Relaxed structures: In0.5625Al0.4375As0.3125P0.6875/In0.5625Al0.0625Ga0.375As on InP(001)

Each layer is strained to the substrate's lattice, and an alloy is one quasirandom cell.

A superlattice of the two layers (Al13As33Ga7In28P15), relaxed in r2SCAN:
96
Lattice="8.3226 0 0 0 8.3226 0 0 0 34.5576" pbc="T T T"
In 0.008 0.047 0.642
Al 4.174 0.026 0.643
Al 4.218 4.142 0.668
Al 8.267 4.13 0.669
As 2.087 4.045 1.961
P 6.238 4.169 1.955
As 2.204 0.113 2.093
As 6.138 8.313 2.071
Al 2.158 2.126 3.497
In 6.168 2.155 3.515
In 2.114 6.198 3.479
In 6.207 6.165 3.552
As 0.115 2.088 4.848
P 0.027 6.236 4.925
P 4.04 2.209 4.952
P 4.128 6.129 5.035
In 4.103 0.027 6.341
Al 4.108 4.149 6.354
In 0.07 4.183 6.403
In 0.066 8.301 6.394
P 6.125 4.149 7.615
P 6.23 0.011 7.726
P 2.22 4.161 7.832
P 2.104 0.006 7.946
In 6.206 2.115 9.132
Al 2.163 6.208 9.124
In 6.158 6.209 9.111
Al 2.12 2.122 9.151
P 0.101 2.2 10.435
As 0.104 6.128 10.46
P 4.061 2.088 10.552
P 4.047 6.232 10.574
Al 4.104 0.006 11.784
In 0.073 0.054 11.836
Al 0.009 4.103 11.848
Al 4.147 4.151 11.818
P 6.226 4.157 13.028
As 6.124 8.312 13.137
As 2.095 4.07 13.217
As 2.224 0.083 13.34
In 6.149 2.147 14.597
In 6.204 6.162 14.622
Al 2.171 2.118 14.702
In 2.117 6.199 14.76
As 0.07 2.075 15.968
P 4.084 2.195 16.123
P 8.276 6.243 16.095
P 4.211 6.129 16.224
In 4.175 0.029 17.542
Al 4.165 4.134 17.521
In 8.303 4.159 17.53
In 8.288 -0.001 17.555
As 2.176 4.166 18.934
As 6.136 4.058 18.998
As 2.074 8.307 19.083
As 6.229 0.099 19.164
Ga 6.223 2.142 20.534
In 6.216 6.181 20.547
In 2.087 2.132 20.554
In 2.098 6.178 20.579
As 4.268 2.177 22.013
As 8.206 2.184 21.991
As 8.309 6.135 22.111
As 4.167 6.14 22.151
In 4.199 0.039 23.52
In 8.276 0.034 23.516
Ga 4.198 4.116 23.517
Ga 8.28 4.121 23.504
As 2.077 4.052 24.823
As 6.241 4.152 24.938
As 2.084 0.104 25.019
As 6.23 8.318 25.133
Ga 2.093 2.136 26.364
Ga 6.231 2.127 26.381
In 2.099 6.184 26.377
Ga 6.232 6.186 26.388
As 0.002 2.112 27.689
As 4.162 2.193 27.756
As 8.219 6.224 27.799
As 4.274 6.135 27.866
In 4.194 0.038 29.275
In 8.281 0.045 29.286
Al 4.202 4.128 29.276
In 8.278 4.128 29.331
As 2.2 4.16 30.672
As 6.117 4.056 30.815
As 2.079 8.32 30.794
As 6.234 0.11 30.909
In 2.12 2.124 32.298
Ga 6.196 2.113 32.318
In 2.117 6.195 32.297
In 6.206 6.217 32.318
As 8.223 2.206 33.707
As 4.258 2.09 33.834
As 0.01 6.131 33.83
As 4.152 6.241 33.933
